Relaxed crystal structures

CrAl4 (Im-3m), relaxed in r2SCAN:
{"group": "Im-3m", "cell": {"a": 5.662}, "sites": [["Cr", "2a", 0, 0, 0], ["Al", "8c", 0.25, 0.25, 0.25]]}

RhCd4 (Im-3m), relaxed in r2SCAN:
{"group": "Im-3m", "cell": {"a": 6.198}, "sites": [["Rh", "2a", 0, 0, 0], ["Cd", "8c", 0.25, 0.25, 0.25]]}

RhHg4 (Im-3m), relaxed in r2SCAN:
{"group": "Im-3m", "cell": {"a": 6.26}, "sites": [["Rh", "2a", 0, 0, 0], ["Hg", "8c", 0.25, 0.25, 0.25]]}
